Relaxed surfaces of Pd2MgSn (Fm-3m)

Miller indices refer to the conventional cell with roughly a = 6.5 Å. A slab's termination, or an adsorbate's site, needn't be the most stable one. Unless it was free, the lattice is the bulk crystal's, which may come from another functional.

A (110) slab (4 Mg, 8 Pd and 4 Sn atoms), relaxed in RPBE:
16
Lattice="4.6424 0 0 0 6.5653 0 0 0 21.2836" pbc="T T F"
Sn 0 3.283 7.039
Mg 0 0 7.174
Pd 2.321 1.74 7.332
Pd 2.321 4.826 7.332
Sn 2.321 0 9.443
Pd 0 1.684 9.478
Pd 0 4.882 9.478
Mg 2.321 3.283 9.559
Mg 0 0 11.725
Pd 2.321 1.599 11.805
Sn 0 3.283 11.841
Pd 2.321 4.966 11.805
Pd 0 1.543 13.952
Pd 0 5.022 13.952
Mg 2.321 3.283 14.11
Sn 2.321 0 14.245

A (110) slab with O added as an adsorbate (8 Mg, 1 O, 16 Pd and 8 Sn atoms), relaxed in RPBE with the first 16 atoms held:
33
Lattice="4.6424 6.5653 0 -4.6424 6.5653 0 0 0 21.2836" pbc="T T F"
Sn 0 3.283 5.789
Sn 0 9.848 5.789
Mg 0 0 5.924
Mg 0 6.565 5.924
Pd -2.321 4.826 6.082
Pd 2.321 4.826 6.082
Pd -2.321 8.305 6.082
Pd 2.321 8.305 6.082
Pd 0 1.684 8.228
Pd 0 4.882 8.228
Sn -2.321 6.565 8.193
Sn 2.321 6.565 8.193
Pd 0 8.249 8.228
Pd 0 11.447 8.228
Mg -2.321 3.283 8.309
Mg 2.321 3.283 8.309
Mg 0 6.634 10.442
Mg 0 13.062 10.442
Sn 0 3.283 10.536
Sn 0 9.848 10.552
Pd -2.283 4.9 10.671
Pd 2.283 4.9 10.671
Pd -2.359 8.231 10.671
Pd 2.359 8.231 10.671
Pd 0 1.223 12.69
Pd 0 5.342 12.69
Pd 0 8.263 12.724
Pd 0 11.433 12.724
Mg -1.934 3.283 13.118
Mg 1.934 3.283 13.118
Sn -2.321 6.565 13.052
Sn 2.321 6.565 13.052
O 0 3.283 13.7

A (110) slab with O added as an adsorbate (8 Mg, 1 O, 16 Pd and 8 Sn atoms), relaxed in RPBE with the first 16 atoms held:
33
Lattice="4.6424 6.5653 0 -4.6424 6.5653 0 0 0 21.2836" pbc="T T F"
Sn 0 3.283 5.789
Sn 0 9.848 5.789
Mg 0 0 5.924
Mg 0 6.565 5.924
Pd -2.321 4.826 6.082
Pd 2.321 4.826 6.082
Pd -2.321 8.305 6.082
Pd 2.321 8.305 6.082
Pd 0 1.684 8.228
Pd 0 4.882 8.228
Sn -2.321 6.565 8.193
Sn 2.321 6.565 8.193
Pd 0 8.249 8.228
Pd 0 11.447 8.228
Mg -2.321 3.283 8.309
Mg 2.321 3.283 8.309
Pd -2.321 4.974 10.527
Mg 0.03 6.559 10.454
Mg 4.612 6.559 10.454
Sn 0.011 3.274 10.584
Pd -2.321 8.132 10.575
Pd 2.321 8.163 10.591
Sn -0.011 9.839 10.584
Pd 2.321 4.888 10.651
Pd -0.113 1.524 12.656
Pd -0.025 5.051 12.678
Pd 0.113 8.089 12.656
Pd 0.025 11.616 12.678
Mg -2.321 3.288 12.87
Sn -2.321 6.581 13.037
Mg 2.321 3.304 13.058
Sn 2.321 6.525 13.093
O -2.321 8.281 14.156

A (110) slab with CO added as an adsorbate (1 C, 8 Mg, 1 O, 16 Pd and 8 Sn atoms), relaxed in RPBE with the first 16 atoms held:
34
Lattice="4.6424 6.5653 0 -4.6424 6.5653 0 0 0 21.2836" pbc="T T F"
Sn 0 3.283 5.789
Sn 0 9.848 5.789
Mg 0 0 5.924
Mg 0 6.565 5.924
Pd -2.321 4.826 6.082
Pd 2.321 4.826 6.082
Pd -2.321 8.305 6.082
Pd 2.321 8.305 6.082
Pd 0 1.684 8.228
Pd 0 4.882 8.228
Sn -2.321 6.565 8.193
Sn 2.321 6.565 8.193
Pd 0 8.249 8.228
Pd 0 11.447 8.228
Mg -2.321 3.283 8.309
Mg 2.321 3.283 8.309
Mg 0 0.05 10.504
Sn 0 3.283 10.53
Mg 0 6.515 10.504
Pd -2.31 4.963 10.607
Pd 2.31 4.963 10.606
Pd -2.333 8.168 10.607
Pd 2.332 8.168 10.607
Sn 0 9.848 10.597
Pd 0 7.995 12.696
Pd 0 11.701 12.696
Mg -2.151 9.848 12.875
Mg 2.15 9.848 12.875
Pd 0 1.819 12.976
Pd -0.001 4.746 12.976
Sn -2.322 6.565 13.054
Sn 2.321 6.565 13.054
C 0 3.282 14.452
O 0.003 3.282 15.63

A (110) slab with CO added as an adsorbate (1 C, 8 Mg, 1 O, 16 Pd and 8 Sn atoms), relaxed in RPBE with the first 16 atoms held:
34
Lattice="4.6424 6.5653 0 -4.6424 6.5653 0 0 0 21.2836" pbc="T T F"
Sn 0 3.283 5.789
Sn 0 9.848 5.789
Mg 0 0 5.924
Mg 0 6.565 5.924
Pd -2.321 4.826 6.082
Pd 2.321 4.826 6.082
Pd -2.321 8.305 6.082
Pd 2.321 8.305 6.082
Pd 0 1.684 8.228
Pd 0 4.882 8.228
Sn -2.321 6.565 8.193
Sn 2.321 6.565 8.193
Pd 0 8.249 8.228
Pd 0 11.447 8.228
Mg -2.321 3.283 8.309
Mg 2.321 3.283 8.309
Mg 0 0.039 10.539
Pd -2.327 4.962 10.53
Pd 2.327 4.962 10.53
Mg 0 6.561 10.468
Sn 0 3.266 10.583
Pd -2.354 8.157 10.623
Pd 2.354 8.157 10.623
Sn 0 9.84 10.585
Pd 0 5.006 12.679
Pd 0 8.088 12.698
Pd 0 11.591 12.7
Mg -2.264 9.87 12.861
Mg 2.264 9.87 12.861
Sn -2.307 6.527 12.995
Sn 2.307 6.527 12.995
Pd 0 1.734 13.067
C 0 2.186 14.949
O 0 2.399 16.087

A (110) slab (8 Mg, 16 Pd and 8 Sn atoms), relaxed in RPBE with the first 16 atoms held:
32
Lattice="4.6424 6.5653 0 -4.6424 6.5653 0 0 0 21.2836" pbc="T T F"
Sn 0 3.283 5.789
Sn 0 9.848 5.789
Mg 0 0 5.924
Mg 0 6.565 5.924
Pd -2.321 4.826 6.082
Pd 2.321 4.826 6.082
Pd -2.321 8.305 6.082
Pd 2.321 8.305 6.082
Pd 0 1.684 8.228
Pd 0 4.882 8.228
Sn -2.321 6.565 8.193
Sn 2.321 6.565 8.193
Pd 0 8.249 8.228
Pd 0 11.447 8.228
Mg -2.321 3.283 8.309
Mg 2.321 3.283 8.309
Mg 0 0.002 10.487
Mg 0 6.564 10.485
Sn 0 3.283 10.591
Pd -2.324 4.971 10.553
Pd 2.324 4.971 10.553
Pd -2.319 8.161 10.557
Pd 2.319 8.161 10.557
Sn 0 9.849 10.594
Pd 0 1.557 12.709
Pd 0 5.01 12.709
Pd 0 8.114 12.71
Pd 0 11.581 12.709
Mg -2.322 3.284 12.875
Mg 2.322 3.284 12.875
Sn -2.321 6.565 13.007
Sn 2.321 6.565 13.007
